Relaxed structures: P63/mmc C(0001) on F-43m AgI(110)

17 cells of C(0001) on 3 of AgI(110), with [5-4-10] along [001]; the film is strained by +2.4% and −1.1% in the plane and +0.3% along its normal. The learned potential PET-MAD placed the film on the substrate, for up to three pairs of terminations. DFT then relaxed up to 6 Å on each side of the interface, with the rest of the substrate held and the rest of the film rigid, and the same atoms of each slab alone.

The interface (Ag24C136I24), relaxed in r2SCAN+rVV10:
184
Lattice="0 6.5123 0 -13.8147 0 0 0 0 44.8" pbc="T T F"
I -9.605 1.716 7.255
I -5 1.716 7.255
I -0.395 1.716 7.255
Ag -11.945 2.559 8.586
Ag -7.34 2.559 8.586
Ag -2.736 2.559 8.586
Ag -13.541 0.201 9.482
Ag -8.937 0.201 9.482
Ag -4.332 0.201 9.482
I -11.331 5.031 9.763
I -6.726 5.031 9.763
I -2.121 5.031 9.763
I -9.21 1.628 11.961
I -4.605 1.628 11.961
I 0 1.628 11.961
Ag -11.512 3.256 11.961
Ag -6.907 3.256 11.961
Ag -2.302 3.256 11.961
Ag -9.21 0 14.264
Ag -4.605 0 14.264
Ag 0 0 14.264
I -11.512 4.884 14.264
I -6.907 4.884 14.264
I -2.302 4.884 14.264
I -9.21 1.628 16.566
I -4.605 1.628 16.566
I 0 1.628 16.566
Ag -11.512 3.256 16.566
Ag -6.907 3.256 16.566
Ag -2.302 3.256 16.566
Ag -9.21 0 18.869
Ag -4.605 0 18.869
Ag 0 0 18.869
I -11.512 4.884 18.869
I -6.907 4.884 18.869
I -2.302 4.884 18.869
I -9.38 1.734 21.096
I -4.773 1.74 21.091
I -0.165 1.724 21.103
Ag -11.785 3.446 21.324
Ag -7.182 3.446 21.328
Ag -2.563 3.44 21.32
Ag -13.455 5.774 22.313
Ag -8.851 5.782 22.297
Ag -4.238 5.777 22.266
I -11.173 4.907 23.586
I -6.565 4.927 23.575
I -1.976 4.909 23.581
C -2.757 0.012 27.084
C -6.542 0.14 27.072
C -0.318 0.398 27.066
C -4.104 0.527 27.079
C -11.694 0.783 27.078
C -1.668 0.906 27.07
C -9.255 1.163 27.068
C -13.043 1.292 27.068
C -6.821 1.544 27.069
C -10.602 1.675 27.068
C -4.381 1.931 27.068
C -8.167 2.058 27.069
C -1.944 2.312 27.071
C -5.731 2.437 27.071
C -13.321 2.696 27.076
C -3.291 2.824 27.071
C -10.884 3.079 27.069
C -0.854 3.207 27.084
C -8.444 3.461 27.081
C -12.232 3.587 27.08
C -6.008 3.843 27.084
C -9.792 3.972 27.078
C -3.568 4.227 27.08
C -7.357 4.356 27.088
C -1.133 4.611 27.092
C -4.916 4.738 27.083
C -12.507 4.992 27.087
C -2.481 5.121 27.094
C -10.07 5.377 27.088
C -0.041 5.505 27.081
C -7.633 5.76 27.079
C -11.419 5.89 27.091
C -5.192 6.143 27.078
C -8.981 6.271 27.075
C -10.364 0.169 30.445
C -0.334 0.297 30.441
C -7.925 0.552 30.441
C -11.712 0.683 30.44
C -5.486 0.936 30.444
C -9.274 1.064 30.442
C -3.048 1.319 30.445
C -6.835 1.446 30.443
C -0.61 1.7 30.441
C -4.396 1.831 30.441
C -11.989 2.086 30.446
C -1.958 2.213 30.443
C -9.55 2.469 30.442
C -13.336 2.596 30.443
C -7.112 2.85 30.443
C -10.899 2.979 30.439
C -4.676 3.234 30.446
C -8.46 3.365 30.445
C -2.236 3.617 30.444
C -6.023 3.746 30.442
C -13.615 3.999 30.445
C -3.585 4.127 30.444
C -11.175 4.383 30.444
C -1.148 4.513 30.443
C -8.736 4.769 30.444
C -12.524 4.895 30.442
C -6.299 5.15 30.445
C -10.085 5.278 30.444
C -3.861 5.531 30.442
C -7.647 5.662 30.442
C -1.423 5.917 30.448
C -5.209 6.045 30.445
C -12.8 6.3 30.442
C -2.772 6.427 30.443
C -2.739 0.045 33.778
C -6.526 0.175 33.777
C -0.301 0.428 33.778
C -4.088 0.558 33.777
C -11.678 0.811 33.778
C -1.65 0.941 33.777
C -9.24 1.194 33.778
C -13.027 1.324 33.777
C -6.802 1.577 33.778
C -10.589 1.707 33.777
C -4.364 1.96 33.778
C -8.151 2.09 33.777
C -1.926 2.343 33.778
C -5.713 2.473 33.777
C -13.303 2.726 33.778
C -3.276 2.856 33.777
C -10.865 3.11 33.778
C -0.838 3.239 33.777
C -8.427 3.493 33.778
C -12.215 3.622 33.777
C -5.989 3.876 33.778
C -9.777 4.005 33.777
C -3.551 4.259 33.778
C -7.339 4.388 33.777
C -1.113 4.642 33.778
C -4.901 4.772 33.777
C -12.49 5.025 33.778
C -2.463 5.155 33.777
C -10.052 5.408 33.778
C -0.025 5.538 33.777
C -7.614 5.791 33.778
C -11.402 5.921 33.777
C -5.177 6.174 33.778
C -8.964 6.304 33.777
C -2.808 0.024 37.291
C -10.397 0.278 37.291
C -0.37 0.407 37.291
C -7.959 0.661 37.291
C -11.747 0.79 37.291
C -5.522 1.044 37.291
C -9.309 1.173 37.291
C -3.084 1.427 37.291
C -6.871 1.557 37.291
C -0.646 1.81 37.291
C -4.433 1.94 37.291
C -12.023 2.193 37.291
C -1.995 2.323 37.291
C -9.585 2.576 37.291
C -13.372 2.706 37.291
C -7.147 2.96 37.291
C -10.934 3.089 37.291
C -4.709 3.343 37.291
C -8.496 3.472 37.291
C -2.271 3.726 37.291
C -6.058 3.855 37.291
C -13.648 4.109 37.291
C -3.62 4.238 37.291
C -11.21 4.492 37.291
C -1.182 4.621 37.291
C -8.772 4.875 37.291
C -12.559 5.004 37.291
C -6.334 5.258 37.291
C -10.121 5.387 37.291
C -3.896 5.641 37.291
C -7.683 5.77 37.291
C -1.458 6.024 37.291
C -5.246 6.154 37.291
C -12.835 6.407 37.291

The strained slab of P63/mmc C(0001) alone (C136), relaxed in r2SCAN+rVV10:
136
Lattice="0 6.5123 0 -13.8147 0 0 0 0 24" pbc="T T F"
C -6.501 0.099 6.957
C -0.276 0.356 6.959
C -4.061 0.484 6.957
C -11.655 0.74 6.959
C -1.625 0.867 6.957
C -9.218 1.121 6.959
C -13.002 1.251 6.957
C -6.78 1.504 6.959
C -10.566 1.633 6.957
C -4.339 1.889 6.959
C -8.129 2.015 6.958
C -1.903 2.271 6.958
C -5.688 2.398 6.956
C -13.28 2.655 6.958
C -3.251 2.783 6.957
C -10.842 3.038 6.958
C -0.812 3.165 6.957
C -8.403 3.42 6.958
C -12.191 3.547 6.957
C -5.963 3.803 6.959
C -9.752 3.932 6.957
C -3.527 4.187 6.959
C -7.311 4.314 6.958
C -1.088 4.568 6.959
C -4.875 4.697 6.957
C -12.466 4.952 6.957
C -2.436 5.081 6.957
C -10.029 5.336 6.959
C 0 5.463 6.957
C -7.591 5.718 6.958
C -11.377 5.849 6.956
C -5.152 6.102 6.958
C -8.939 6.23 6.956
C -2.712 6.485 6.958
C -10.324 0.116 10.347
C -0.293 0.246 10.347
C -7.885 0.499 10.347
C -11.672 0.626 10.347
C -5.444 0.882 10.348
C -9.233 1.011 10.348
C -3.005 1.264 10.348
C -6.793 1.392 10.347
C -0.568 1.649 10.347
C -4.353 1.777 10.347
C -11.946 2.03 10.347
C -1.916 2.16 10.35
C -9.511 2.415 10.348
C -7.071 2.796 10.348
C -10.859 2.929 10.348
C -4.63 3.181 10.346
C -8.419 3.309 10.346
C -2.195 3.562 10.346
C -5.98 3.693 10.346
C -13.57 3.946 10.348
C -3.541 4.076 10.348
C -11.138 4.332 10.349
C -1.104 4.457 10.348
C -8.698 4.712 10.347
C -12.485 4.845 10.348
C -6.258 5.098 10.346
C -10.046 5.224 10.348
C -3.819 5.478 10.348
C -7.608 5.607 10.348
C -1.381 5.861 10.348
C -5.166 5.991 10.347
C -12.762 6.246 10.348
C -2.729 6.372 10.347
C -13.294 2.543 10.35
C -6.469 0.076 13.741
C -0.244 0.329 13.742
C -4.031 0.459 13.741
C -11.621 0.712 13.742
C -1.593 0.842 13.741
C -9.183 1.095 13.742
C -12.97 1.225 13.741
C -6.745 1.478 13.742
C -10.532 1.608 13.741
C -4.307 1.861 13.742
C -8.094 1.991 13.741
C -1.869 2.244 13.742
C -5.656 2.374 13.741
C -13.246 2.627 13.742
C -3.219 2.757 13.741
C -10.808 3.01 13.742
C -0.781 3.14 13.741
C -8.37 3.393 13.742
C -12.158 3.523 13.741
C -5.932 3.777 13.742
C -9.72 3.906 13.741
C -3.494 4.16 13.742
C -7.282 4.29 13.741
C -1.056 4.543 13.742
C -4.844 4.673 13.741
C -12.433 4.926 13.742
C -2.406 5.056 13.741
C -9.995 5.309 13.742
C -13.783 5.439 13.741
C -7.558 5.692 13.742
C -11.345 5.822 13.741
C -5.12 6.075 13.742
C -8.907 6.205 13.741
C -2.682 6.458 13.742
C -10.34 0.179 17.255
C -0.313 0.308 17.255
C -7.902 0.562 17.255
C -11.69 0.691 17.255
C -5.465 0.945 17.255
C -9.252 1.075 17.255
C -3.027 1.328 17.255
C -6.814 1.458 17.255
C -0.589 1.711 17.255
C -4.376 1.841 17.255
C -11.966 2.094 17.255
C -1.938 2.224 17.255
C -9.528 2.478 17.255
C -13.315 2.607 17.255
C -7.09 2.861 17.255
C -10.877 2.99 17.255
C -4.652 3.244 17.255
C -8.439 3.373 17.255
C -2.214 3.627 17.255
C -6.001 3.756 17.255
C -13.591 4.01 17.255
C -3.563 4.139 17.255
C -11.153 4.393 17.255
C -1.125 4.522 17.255
C -8.715 4.776 17.255
C -12.502 4.905 17.255
C -6.277 5.159 17.255
C -10.064 5.288 17.255
C -3.839 5.542 17.255
C -7.626 5.671 17.255
C -1.401 5.925 17.255
C -5.189 6.054 17.255
C -12.778 6.308 17.255
C -2.751 6.438 17.255
